Relaxed surfaces of KAlAs4 (Pnma)

Miller indices refer to the conventional cell with roughly a = 9.7 Å, b = 3.8 Å, c = 16.3 Å. A slab's termination, or an adsorbate's site, needn't be the most stable one. Unless it was free, the lattice is the bulk crystal's, which may come from another functional.

A (001) slab (8 Al, 32 As and 8 K atoms), relaxed in r2SCAN with the first 24 atoms held:
48
Lattice="7.5673 0 0 0 9.8059 0 0 0 32.3373" pbc="T T F"
As 0.946 5.762 12.71
As 4.73 5.762 12.71
As 2.838 4.14 12.994
As 6.621 4.14 12.994
As 2.838 9.042 13.243
As 6.621 9.042 13.243
As 0.946 0.859 13.528
As 4.73 0.859 13.528
Al 0.946 6.585 15.051
Al 4.73 6.585 15.051
As 2.838 8.07 15.504
As 6.621 8.07 15.504
K 2.838 1.744 16.169
K 6.621 1.744 16.169
As 0.946 4.587 16.554
As 4.73 4.587 16.554
As 2.838 5.219 18.072
As 6.621 5.219 18.072
K 0.946 8.061 18.458
K 4.73 8.061 18.458
As 0.946 1.736 19.122
As 4.73 1.736 19.122
Al 2.838 3.221 19.576
Al 6.621 3.221 19.576
K 4.73 2.515 7.885
As 2.848 9.568 8.151
As 6.611 9.568 8.151
As 0.946 9.504 9.698
As 4.73 9.468 9.744
K 2.822 6.761 10.194
K 6.637 6.761 10.194
As 2.84 3.188 10.723
As 6.62 3.188 10.723
Al 0.946 1.717 11.162
Al 4.73 1.703 11.211
As 2.842 9.047 21.066
As 6.618 9.047 21.066
As 0.946 0.862 21.415
As 4.73 0.863 21.412
As 0.946 5.55 21.637
As 4.73 5.613 21.717
As 2.864 3.922 21.955
As 6.596 3.922 21.955
Al 2.872 7.634 23.023
Al 6.587 7.634 23.023
As 0.946 6.562 23.965
As 4.73 6.546 24.07
K 0.946 3.226 24.429

A (100) slab (16 Al, 64 As and 16 K atoms), relaxed in r2SCAN:
96
Lattice="7.5673 0 0 0 16.7773 0 0 0 34.5405" pbc="T T F"
As 1.676 4.695 7.722
As 3.963 4.643 7.773
As 1.629 12.075 8.098
As 6.604 15.473 8.367
Al 1.139 14.339 8.673
As 2.836 16.084 8.72
K 2.763 9.113 8.852
K 0.618 1.715 9.022
Al 4.536 14.419 8.982
As 0.957 6.499 9.121
As 4.64 6.491 9.129
K 6.621 10.029 9.235
As 3.714 12.109 9.217
Al 6.585 5.906 10.468
Al 2.798 6.052 10.669
As 6.103 15.064 10.799
K 4.484 1.044 10.89
As 1.96 15.237 10.924
As 6.585 3.635 11.447
As 6.61 12.74 11.411
As 2.749 3.707 11.468
As 2.98 13.081 11.512
As 0.946 9.036 11.905
As 4.719 9.047 11.901
As 6.612 7.487 12.468
As 2.836 7.573 12.641
As 0.97 12.886 13.003
As 0.88 4.021 13.083
As 4.685 4.016 13.052
As 4.867 12.983 13.15
Al 0.964 10.559 13.873
Al 4.752 10.587 13.876
As 0.941 1.811 14.124
K 6.739 15.683 14.056
As 4.717 1.821 14.162
K 2.873 15.621 14.18
K 0.931 7.209 15.445
K 4.746 7.207 15.432
As 2.86 10.164 15.375
As 6.642 10.169 15.377
Al 2.811 2.291 15.612
Al 6.635 2.29 15.605
As 2.855 12.418 16.364
As 6.656 12.417 16.374
As 2.826 4.614 16.479
As 6.619 4.615 16.469
As 0.951 15.998 16.924
As 4.75 16.013 16.91
As 2.837 0.73 17.566
As 6.635 0.741 17.562
As 0.978 12.121 17.994
As 4.751 12.133 17.977
As 0.933 4.32 18.1
As 4.728 4.33 18.083
Al 0.958 14.441 18.878
Al 4.771 14.452 18.86
As 4.725 6.587 19.048
K 2.876 9.523 19.004
K 6.623 9.541 19.029
As 0.941 6.571 19.099
K 4.71 1.119 20.299
As 2.873 14.92 20.324
K 0.847 1.068 20.412
As 6.646 14.921 20.35
Al 2.863 6.159 20.572
Al 6.59 6.188 20.576
As 2.718 3.768 21.305
As 2.923 12.73 21.442
As 6.686 12.718 21.407
As 6.603 3.866 21.453
As 0.983 9.168 21.788
As 4.751 9.269 22.019
As 2.865 7.694 22.548
As 6.648 7.715 22.539
As 4.597 3.672 22.948
As 0.968 4.044 23.04
As 1.002 13.048 23.017
As 4.842 13.094 23.051
As 5.607 1.514 23.545
K 3.03 15.719 23.605
As 1.478 1.722 23.662
Al 1.005 10.673 23.76
Al 4.79 10.837 24.042
As 3.868 4.664 25.238
K 0.967 6.808 25.232
As 2.799 10.218 25.33
As 6.784 10.189 25.324
K 6.962 15.054 25.395
Al 3.041 2.356 25.487
K 4.821 7.676 25.607
As 4.733 0.683 25.753
Al 6.436 2.425 25.785
As 0.973 1.295 26.091
As 5.963 4.7 26.338
As 7.428 11.945 26.81
As 2.15 12.01 26.767

A (001) slab (4 Al, 16 As and 4 K atoms), relaxed in r2SCAN with the first 12 atoms held:
24
Lattice="3.7837 0 0 0 9.8059 0 0 0 31.6725" pbc="T T F"
As 0.946 5.762 12.71
As 2.838 4.14 12.994
As 2.838 9.042 13.243
As 0.946 0.859 13.528
Al 0.946 6.585 15.051
As 2.838 8.07 15.504
K 2.838 1.744 16.169
As 0.946 4.587 16.554
As 2.838 5.219 18.072
K 0.946 8.061 18.458
As 0.946 1.736 19.122
Al 2.838 3.221 19.576
K 0.946 2.511 7.976
As 2.838 9.598 8.07
As 0.946 9.464 9.697
K 2.838 6.843 10.223
As 2.838 3.17 10.729
Al 0.946 1.661 11.186
As 2.838 9.023 21.04
As 0.946 0.818 21.394
As 0.946 5.522 21.595
As 2.838 3.918 21.981
Al 2.838 7.685 23.069
As 0.946 6.508 23.937

A (103) slab (12 Al, 48 As and 12 K atoms), relaxed in r2SCAN:
72
Lattice="3.7837 0 0 0 33.8655 0 0 0 29.8738" pbc="T T F"
K 0.946 1.583 8.088
As 2.838 18.717 8.375
As 2.838 30.96 8.43
As 2.838 13.831 8.452
Al 0.946 17.27 8.641
As 0.946 8.271 8.761
Al 0.946 10.654 9.207
As 0.946 32.249 9.341
As 2.838 25.915 9.386
As 0.946 15.034 9.59
K 2.838 22.331 9.778
As 0.946 4.575 9.876
As 2.838 11.919 10.024
As 2.838 8.22 10.431
K 0.946 28.768 10.382
As 2.838 1.443 10.63
As 0.946 24.962 10.639
Al 2.838 5.712 10.916
As 2.838 18.435 10.88
As 0.946 20.024 11.415
As 0.946 2.78 11.574
As 0.946 31.897 11.826
Al 2.838 33.38 12.194
K 2.838 14.747 12.405
K 0.946 10.326 12.731
Al 0.946 25.82 12.977
As 2.838 5.416 13.404
As 2.838 27.285 13.408
As 2.838 22.56 13.458
Al 0.946 19.545 13.854
As 0.946 6.939 14.017
As 0.946 17.052 14.124
As 2.838 0.628 14.414
As 0.946 23.84 14.476
K 2.838 30.543 14.471
As 0.946 13.247 14.894
As 2.838 20.618 14.979
K 0.946 3.322 15.403
As 2.838 10.026 15.398
As 0.946 33.237 15.46
As 2.838 16.813 15.75
As 2.838 26.927 15.857
Al 2.838 14.32 16.02
As 0.946 11.306 16.415
As 0.946 6.581 16.466
As 0.946 28.449 16.47
Al 2.838 8.046 16.897
K 2.838 23.539 17.143
K 0.946 19.118 17.469
Al 0.946 0.485 17.68
As 2.838 1.968 18.048
As 2.838 31.086 18.3
As 2.838 13.842 18.458
As 0.946 15.43 18.994
Al 0.946 28.153 18.958
As 2.838 8.904 19.235
As 0.946 32.423 19.244
As 0.946 25.646 19.443
K 2.838 5.097 19.491
As 0.946 21.946 19.85
As 2.838 29.29 19.998
K 0.946 11.535 20.095
As 2.838 18.832 20.284
As 2.838 1.616 20.532
As 0.946 7.951 20.488
Al 2.838 23.211 20.667
As 2.838 25.595 21.113
Al 2.838 16.596 21.233
As 0.946 2.905 21.444
As 0.946 20.035 21.422
As 0.946 15.148 21.499
K 2.838 32.283 21.786
